Relaxed structures: amorphous C87B8N5 at 2.814 g/cm³

A learned potential made each cell by melting and quenching, and DFT then relaxed it at 0 K.

A cell of the glass, at a fixed density (B9C90N5), relaxed in r2SCAN+rVV10:
104
Lattice="9.0313 0 0 0 9.0313 0 0 0 9.0313" pbc="T T T"
C 5.12 3.161 0.085
C 3.253 0.156 0.164
C 8.875 8.485 0.205
C 2.163 6.029 0.259
C 6 7.986 0.307
C 8.562 4.777 0.395
C 1.964 7.421 0.431
C 5.578 6.653 0.589
C 5.74 4.27 0.851
C 8.518 6.134 0.877
C 4.816 1.96 0.975
C 3.22 4.026 1.113
C 8.544 2.248 1.175
C 2.252 5.096 1.242
C 6.076 1.289 1.344
C 2.603 0.347 1.44
C 1.847 1.727 1.354
C 8.553 3.778 1.449
C 5.75 8.867 1.363
C 7.092 2.174 1.561
N 1.703 8.255 1.591
C 0.271 8.821 1.625
C 4.78 6.274 1.708
C 6.908 3.717 1.767
C 4.563 4.774 1.775
C 0.467 1.381 1.997
C 2.722 2.783 2.01
C 4 2.049 2.313
C 8.398 6.545 2.279
C 4.716 8.54 2.309
C 3.664 0.558 2.572
C 1.758 5.057 2.555
C 4.281 7.225 2.622
B 0.344 4.371 2.746
C 8.599 7.965 2.652
B 1.976 3.509 3.199
C 4.292 4.365 3.224
B 7.074 4.409 3.254
C 8.357 5.523 3.312
C 0.28 1.775 3.466
C 4.558 2.818 3.502
C 2.815 4.707 3.591
C 3.25 7.01 3.726
C 2.908 0.294 3.792
C 0.631 3.106 3.916
B 5.969 2.359 4.047
C 8.6 8.448 3.953
N 6.185 5.476 4.091
C 2.396 7.999 4.068
C 4.979 5.143 4.246
C 8.892 0.811 4.388
N 6.963 3.325 4.366
C 2.932 5.773 4.624
N 6.007 1.051 4.672
C 2.911 1.262 4.712
C 3.664 2.466 4.673
C 8.428 5.98 4.765
C 8.841 7.445 5.017
C 1.398 7.622 5.143
C 0.411 3.583 5.289
C 7.004 5.624 5.312
C 4.194 5.467 5.452
B 6.745 4.045 5.577
C 1.769 6.138 5.576
C 5.752 0.445 5.657
C 0.403 5.14 5.666
C 8.956 1.194 5.765
C 3.605 3.009 5.94
B 2.411 0.956 6.08
C 4.809 6.659 6.146
C 9.02 2.588 6.198
C 1.653 8.656 6.328
C 4.192 4.258 6.44
C 8.445 7.831 6.427
C 6.281 6.356 6.481
C 4.202 7.764 6.633
C 0.177 0.047 6.779
C 3.086 2.038 6.92
C 5.765 3.962 6.854
C 2.27 6.421 6.917
B 5.23 8.921 6.955
C 8.884 5.361 7.097
C 7.152 7.453 7.057
C 2.687 7.799 7.108
B 4.673 1.464 7.448
C 8.573 6.766 7.499
C 8.507 2.888 7.603
C 6.067 5.252 7.568
C 5.749 2.701 7.737
C 3.483 4.56 7.741
C 7.109 2.084 7.769
C 7.341 0.758 7.992
C 8.616 4.365 8.004
C 2.614 5.578 7.953
C 6.478 8.519 7.97
C 8.808 0.489 8.191
C 2.891 2.324 8.379
C 2.69 8.187 8.514
B 0.202 1.946 8.676
C 3.692 3.604 8.807
C 4.039 1.267 8.88
C 5.91 5.441 8.902
C 8.7 7.166 8.919
N 1.642 2.154 9.024

A cell of the glass, at a fixed density (B9C89N5), relaxed in r2SCAN+rVV10:
103
Lattice="9.0022 0 0 0 9.0022 0 0 0 9.0022" pbc="T T T"
C 8.369 8.523 0.157
C 8.273 7.029 0.279
C 6.012 7.289 0.29
C 4.689 6.698 0.429
C 7.206 0.404 0.522
C 2.785 2.966 0.539
C 2.353 0.364 0.709
C 7.066 6.284 0.705
C 3.874 8.931 0.731
C 2.597 4.348 0.853
C 3.691 7.474 0.884
B 1.795 1.869 0.999
C 1.557 8.168 1.194
C 6.218 8.499 1.227
C 0.131 7.957 1.306
C 2.428 7.148 1.405
C 7.73 1.378 1.712
C 4.919 0.217 1.818
C 6.531 2.206 1.999
C 0.206 2.085 2.054
C 2.497 4.774 2.115
C 5.264 1.606 2.224
B 7.719 4.413 2.286
C 7.289 5.961 2.3
C 6.507 3.535 2.409
C 8.99 3.561 2.38
C 2.299 6.167 2.461
B 8.239 7.358 2.536
C 6.896 8.241 2.526
C 4.442 2.608 2.847
C 7.29 0.54 2.86
C 5.212 3.844 2.913
C 4.703 8.312 3.048
C 3.052 2.466 3.129
C 2.388 3.803 3.216
C 5.999 6.154 3.155
C 5.008 5.206 3.428
C 2.3 1.359 3.491
C 0.916 3.856 3.513
C 5.965 7.662 3.54
C 0.765 1.512 3.563
C 3.491 8.065 3.645
C 1.481 6.46 3.699
C 2.988 6.684 3.807
B 0.249 7.48 3.944
C 2.674 0.107 4.086
C 0.007 0.29 4.254
C 7.483 0.606 4.272
C 1.076 5.132 4.34
C 0.584 2.745 4.516
C 3.811 5.575 4.452
C 2.677 4.508 4.575
C 7.258 1.961 4.868
C 8.184 2.983 4.943
C 6.607 8.342 4.91
C 8.779 5.377 5.09
N 8.545 6.708 5.052
C 5.974 2.2 5.311
C 7.794 4.319 5.284
C 2.846 3.431 5.524
C 5.467 3.469 5.576
C 6.386 4.541 5.568
B 2.313 8.941 5.572
C 0.16 0.386 5.652
C 5.137 1.194 5.815
C 1.558 2.616 5.787
C 4.489 6.096 5.753
C 7.61 7.43 5.81
C 4.065 3.141 5.998
C 5.863 5.756 6.047
C 5.752 8.935 6.07
C 1.34 1.034 6.191
N 2.725 7.694 6.237
C 4.05 7.243 6.338
C 4.069 1.756 6.471
C 8.224 8.697 6.62
C 6.723 6.651 6.728
C 0.987 3.249 7.01
B 1.983 6.842 7.07
C 4.902 8.136 7.117
C 6.79 8.995 7.216
N 2.306 5.408 7.401
C 1.146 4.543 7.471
C 0.93 0.987 7.644
C 0.086 2.371 7.691
N 0.864 7.359 7.748
C 6.192 7.61 7.71
C 0.14 8.664 7.847
C 3.567 1.44 7.852
C 7.894 2.925 8.212
C 0.108 5.061 8.221
B 4.612 0.303 8.302
C 6.301 0.861 8.32
B 6.452 2.358 8.295
C 2.168 1.04 8.425
C 0.095 6.436 8.37
C 5.194 3.232 8.534
C 7.93 4.317 8.467
B 3.048 5.147 8.628
C 3.882 2.65 8.661
C 5.496 4.567 8.809
N 4.48 5.479 8.902
C 6.82 5.024 8.951

A cell of the glass, at a fixed density (B7C85N5), relaxed in r2SCAN+rVV10:
97
Lattice="8.8299 0 0 0 8.8299 0 0 0 8.8299" pbc="T T T"
B 3.171 0.701 0.132
C 8.068 2.684 0.128
N 3.99 4.367 0.108
C 1.749 5.339 0.182
C 1.501 2.905 0.312
C 1.364 6.729 0.489
C 6.049 6.696 0.537
N 4.448 0.141 0.554
C 5.169 3.6 0.673
C 3.146 5.261 0.657
C 2.467 2.06 0.781
C 8.29 4.159 0.833
C 8.473 0.274 1.04
C 1.025 4.171 1.032
C 8.043 1.601 1.162
C 2.239 7.14 1.538
C 3.286 6.231 1.62
B 4.824 0.581 1.91
C 4.673 2.547 1.899
C 5.613 5.952 1.916
C 6.586 7.058 1.936
B 6.014 4.418 1.973
C 3.148 2.545 2.067
C 7.566 4.322 2.204
C 7.644 1.802 2.442
C 2.287 8.269 2.386
N 2.84 3.912 2.546
C 1.466 4.191 2.47
N 7.948 6.82 2.509
B 8.503 8.335 2.548
C 6.051 8.442 2.53
C 4.264 6.026 2.653
C 3.508 0.337 2.805
C 8.238 5.546 2.938
C 5.066 3.55 3.033
C 7.236 0.535 3.111
C 7.957 3.115 3.096
C 1.071 8.709 3.207
C 2.932 1.57 3.303
C 0.584 3.401 3.349
C 3.905 4.581 3.29
C 0.68 4.946 3.559
C 3.147 8.067 3.667
C 4.251 7.024 3.81
C 5.461 7.861 3.754
C 1.575 1.137 3.884
C 3.572 2.29 4.429
C 1.089 2.517 4.439
C 4.995 2.778 4.419
C 6.684 0.717 4.466
C 1.896 8.489 4.492
B 7.531 2.794 4.62
C 6.224 2.049 4.672
C 3.786 4.857 4.855
C 5.985 8.365 4.853
C 1.11 5.124 5.068
C 2.379 2.917 5.172
C 4.118 6.308 5.21
C 2.469 4.425 5.449
C 8.813 2.746 5.514
B 5.062 3.948 5.545
C 7.661 5.3 5.5
C 0.789 6.498 5.632
C 6.274 5.017 5.834
C 8.242 6.611 5.833
C 1.752 7.595 5.78
C 8.801 4.329 5.852
C 5.453 6.283 5.99
C 3.191 7.144 6.052
C 6.02 7.636 6.12
C 2.078 2.125 6.399
N 7.47 7.708 6.409
C 7.775 0.187 6.82
C 0.637 2.018 6.793
C 3.051 1.353 6.87
C 4.412 1.761 6.851
C 2.604 4.578 6.927
C 5.403 0.862 7.002
C 3.726 7.965 6.963
C 4.746 3.212 7.063
C 1.423 8.33 7.072
C 0.314 0.548 7.22
C 6.787 1.176 7.22
C 5.962 5.539 7.171
C 5.153 8.256 7.177
C 0.157 4.407 7.426
C 2.749 0.085 7.553
C 3.724 4.089 7.618
C 1.502 5.001 7.636
C 0.453 2.896 8.024
C 6.883 2.37 8.062
C 5.727 3.11 8.217
C 6.738 5.772 8.322
C 0.937 7.661 8.378
C 7.952 5.026 8.477
B 5.221 7.932 8.737
C 0.251 8.801 8.695

A cell of the glass, at a fixed density (B9C89N5), relaxed in r2SCAN+rVV10:
103
Lattice="9.0022 0 0 0 9.0022 0 0 0 9.0022" pbc="T T T"
C 2.988 6.167 0.05
B 5.367 5.207 0.292
B 7.498 4.294 0.419
C 5.861 6.681 0.54
C 3.468 7.393 0.461
C 4.875 7.692 0.567
C 1.105 8.084 0.602
C 6.79 1.906 0.821
C 8.163 2.681 0.771
C 2.478 8.272 0.879
C 5.247 8.999 0.88
C 6.63 0.365 0.956
C 7.175 6.974 0.957
C 7.624 8.355 1.019
N 6.093 4.201 1.229
C 4.197 0.895 1.288
C 0.047 8.748 1.267
C 2.863 0.471 1.438
C 7.854 5.673 1.475
C 4.426 2.199 1.675
C 5.821 2.757 1.67
C 1.829 1.217 2.019
C 0.517 0.657 2.177
B 8.562 3.15 2.177
C 3.388 2.941 2.267
C 2.06 2.522 2.394
C 6.759 4.932 2.368
C 8.964 5.753 2.461
C 3.896 4.079 2.864
C 3.397 5.372 2.881
C 0.896 3.24 2.964
C 6.179 2.93 3.12
C 7.417 3.783 3.13
C 2.062 5.756 3.073
C 4.5 6.206 3.104
C 0.881 4.779 3.242
C 5.719 5.417 3.428
C 4.382 7.548 3.44
C 7.456 0.567 3.487
C 8.903 0.876 3.496
C 6.885 8.303 3.549
C 5.466 8.461 3.498
C 5.112 3.969 3.63
C 1.98 7.089 3.624
C 5.186 0.763 3.747
C 6.373 1.582 3.759
C 8.727 6.538 3.792
C 3.092 7.974 3.784
C 0.763 7.519 3.997
C 0.343 2.235 4.101
N 2.884 0.196 4.344
C 7.445 7.106 4.269
B 3.964 1.125 4.45
C 0.106 5.103 4.515
C 0.503 8.848 4.521
C 7.865 4.132 4.62
C 6.431 6.067 4.648
C 6.916 1.847 5.102
C 8.204 2.664 5.078
B 4.431 3.665 5.141
C 1.729 0.411 5.165
N 3.889 2.249 5.242
C 1.29 1.912 5.322
B 2.589 2.796 5.421
N 2.964 4.148 5.373
C 6.879 4.925 5.528
C 5.558 6.802 5.606
C 7.565 7.761 5.702
C 8.656 8.729 5.715
C 0.837 5.202 5.798
B 2.39 5.298 5.871
C 6.128 8.029 5.975
C 5.395 4.518 6.097
C 4.669 5.918 6.126
C 6.396 1.359 6.249
C 0.063 2.055 6.165
N 3.355 6.299 6.344
C 5.502 0.156 6.402
C 1.849 8.692 6.538
B 3.192 7.764 6.589
C 0.473 8.404 6.78
C 4.157 8.912 6.802
C 0.134 4.985 6.921
C 7.642 5.333 6.872
C 7.906 6.828 6.893
B 2.949 0.505 7.397
C 7.094 1.659 7.433
C 8.5 1.846 7.468
C 5.745 4.029 7.49
C 8.845 7.469 7.65
C 5.148 2.779 8.022
C 6.93 4.587 7.959
C 1.051 4.904 8.098
C 2.692 1.768 8.172
C 3.787 2.728 8.26
C 6.264 1.971 8.441
C 1.505 2.468 8.48
C 1.804 3.828 8.473
C 3.209 3.973 8.549
C 0.086 2.188 8.644
C 1.646 6.075 8.586
C 0.781 7.13 8.682
C 3.863 5.089 8.92
